Relaxed crystal structures

AcH2 (Fm-3m), relaxed in r2SCAN:
{"group": "Fm-3m", "cell": {"a": 5.919}, "sites": [["Ac", "4a", 0, 0, 0], ["H", "8c", 0.25, 0.25, 0.25]]}

Be2B (Fm-3m), relaxed in PBE:
{"group": "Fm-3m", "cell": {"a": 4.569}, "sites": [["B", "4a", 0, 0, 0], ["Be", "8c", 0.25, 0.25, 0.25]]}

PaN2 (Fm-3m), relaxed in r2SCAN:
{"group": "Fm-3m", "cell": {"a": 5.426}, "sites": [["Pa", "4a", 0, 0, 0], ["N", "8c", 0.25, 0.25, 0.25]]}
